Computed properties of BaCa3Mg4P4H4 (I4mm)

BaCa3Mg4P4H4 was derived from BaMgAsH (P4/nmm; itself a constructed crystal) by replacing As by P, then replacing 75% of the Ba by Ca in an ordered pattern.

How was it computed?
The geometry is from HSE06 (VASP, 520 eV cutoff) under symmetry constraints. Values from r2SCAN (VASP) follow a separate relaxation.

Computing times, on virtual CPUs of a shared AMD EPYC server
Method | k-points | One run
HSE06 (VASP) | 3×3×3 | 6.2 min on 12 CPUs
r2SCAN (VASP) | 4×4×4 | 3.9 min on 2 CPUs
HSE03 (VASP) | 2×2×2 | 4.8 min on 2 CPUs
One run is the wall time to compute the 16-atom cell from scratch, at fixed geometry with those k-points, plus any analysis of its bands, orbitals and charges, which differs between methods. Semilocal runs correct the energies, forces and stresses of HSE06 (VASP) for a coarse k-mesh, and a single run's time leaves them out.

The formation energy's elemental references include orthorhombic P. The HSE06 k-mesh is coarse, which can put its gap about 0.05 eV off.

Where are the atoms?
The crystal is tetragonal (I4mm). Its primitive cell in POSCAR format:
BaCa3Mg4P4H4
1.0
-4.1472 4.1472 0
-4.1472 -4.1472 0
4.1472 0 8.6791
H Mg P Ca Ba
4 4 4 3 1
Direct
0.2584 0.2305 0.4889
0.7305 0.7584 0.4889
0.2584 0.7584 0.4889
0.7305 0.2305 0.4889
0.0027 0.0036 0.0062
0.5036 0.5027 0.0062
0.0027 0.5027 0.0062
0.5036 0.0036 0.0062
0.1658 0.1658 0.8316
0.6658 0.6658 0.8316
0.3398 0.8398 0.1796
0.8424 0.3424 0.1848
0.9278 0.9278 0.3557
0.4278 0.4278 0.3557
0.5643 0.0643 0.6286
0.0759 0.5759 0.6518

What is known of its stability?
At 0 K, the machine-learned potential PET-OMat-S finds no imaginary vibration in a supercell of 64 atoms. Its HSE06 energy of mixing from BaMgPH and CaMgPH in the P4/nmm structure is +12 meV/atom.

What does the calculation predict?
Method | Band gap (eV) | Formation energy (eV/atom) | Volume per atom (Å³)
HSE06 | 1.82 | −0.839 | 18.66
r2SCAN | 1.55 | −0.901 | 18.71

In HSE06 the gap is nearly direct in this ordered cell. PBEsol in the program VASP disagrees on the band gap, giving 0.90 eV. Local-orbital AM05 in the program SIESTA disagrees on the band gap, giving 1.06 eV.